Relaxed structures: Mo(110) on Ca-ended CaZrO3(010) (orthorhombic perovskite structure)

The metal film is strained to fit the substrate, and the learned potential PET-MAD placed it. DFT then relaxed the substrate's upper half and the film's two nearest planes, with the rest of the film rigid.

The substrate's slab alone (16 Ca, 48 O and 16 Zr atoms), relaxed in r2SCAN+rVV10:
80
Lattice="5.5648 5.7553 0 -5.5648 5.7553 0 0 0 34.4297" pbc="T T F"
O 1.073 3.999 5.5
O -3.855 6.876 5.5
O 1.71 6.877 5.5
O 1.073 9.755 5.5
Zr 2.654 2.89 5.963
Zr -5.436 5.767 5.963
Zr 0.129 5.768 5.963
Zr 2.654 8.645 5.963
O -1.201 1.574 6.319
O -1.581 4.452 6.319
O 3.983 4.452 6.319
O -1.201 7.329 6.319
Ca -0.157 3.131 7.749
Ca -2.625 6.009 7.749
Ca 2.939 6.009 7.749
Ca -0.157 8.887 7.749
O 2.148 2.656 7.872
O -4.93 5.534 7.872
O 0.634 5.534 7.872
O 2.148 8.412 7.872
O -1.117 1.706 9.384
O -1.665 4.584 9.385
O 3.899 4.584 9.385
O -1.117 7.461 9.384
Zr -0.002 5.741 9.888
Zr -2.78 8.618 9.888
Zr 2.785 8.618 9.888
Zr -0.002 11.496 9.888
O 1.128 4.059 10.365
O -3.911 6.937 10.366
O 1.654 6.937 10.366
O 1.128 9.814 10.365
Ca 0.076 2.578 11.867
O -2.177 3.12 11.867
Ca -2.859 5.455 11.867
Ca 2.706 5.455 11.867
O -0.605 5.998 11.867
O 4.96 5.998 11.867
Ca 0.076 8.333 11.867
O -2.178 8.875 11.867
O 1.095 4.026 13.403
O -3.878 6.904 13.403
O 1.687 6.904 13.403
O 1.095 9.781 13.403
Zr 2.779 2.88 13.874
Zr -5.561 5.757 13.873
Zr 0.003 5.757 13.873
Zr 2.779 8.635 13.874
O -1.097 1.727 14.332
O -1.686 4.605 14.332
O 3.879 4.605 14.332
O -1.097 7.482 14.332
O 2.183 2.634 15.861
Ca -0.068 3.182 15.856
O -4.966 5.512 15.861
O 0.599 5.512 15.861
Ca -2.714 6.059 15.855
Ca 2.85 6.059 15.855
O 2.183 8.389 15.861
Ca -0.068 8.937 15.856
O -1.039 1.801 17.47
O -1.744 4.679 17.47
O 3.821 4.679 17.47
O -1.04 7.557 17.47
Zr 2.763 2.861 17.902
Zr -5.546 5.738 17.902
Zr 0.019 5.738 17.902
Zr 2.763 8.616 17.902
O 1.04 3.982 18.322
O -3.823 6.86 18.322
O 1.742 6.86 18.322
O 1.04 9.738 18.322
Ca -0.135 2.521 19.669
Ca -2.648 5.398 19.669
Ca 2.917 5.399 19.669
Ca -0.135 8.276 19.669
O -2.242 3.173 19.832
O -0.542 6.051 19.832
O 5.023 6.051 19.832
O -2.242 8.928 19.832

The strained film alone (36 Mo atoms), relaxed in r2SCAN+rVV10:
36
Lattice="5.5648 5.7553 0 -5.5648 5.7553 0 0 0 34.4297" pbc="T T F"
Mo -0.175 2.57 22.227
Mo 2.917 3.209 22.227
Mo -2.03 4.488 22.227
Mo 1.062 5.128 22.227
Mo 4.153 5.767 22.227
Mo -3.885 6.407 22.227
Mo -0.793 7.046 22.227
Mo 2.298 7.686 22.227
Mo 0.443 9.604 22.227
Mo 0.135 0.331 24.329
Mo -1.72 2.25 24.329
Mo 1.372 2.889 24.329
Mo -3.574 4.168 24.329
Mo -0.483 4.808 24.329
Mo 2.609 5.447 24.329
Mo -2.338 6.726 24.329
Mo 0.754 7.365 24.329
Mo -1.101 9.284 24.329
Mo -0.173 2.569 26.541
Mo 2.918 3.209 26.541
Mo -2.028 4.488 26.541
Mo 1.063 5.127 26.541
Mo 4.155 5.767 26.541
Mo -3.883 6.406 26.541
Mo -0.791 7.045 26.541
Mo 2.3 7.685 26.541
Mo 0.445 9.603 26.541
Mo 0.136 0.331 28.764
Mo -1.719 2.249 28.764
Mo 1.373 2.889 28.764
Mo -3.574 4.168 28.764
Mo -0.482 4.807 28.764
Mo 2.609 5.447 28.764
Mo -2.337 6.726 28.764
Mo 0.754 7.365 28.764
Mo -1.101 9.284 28.764
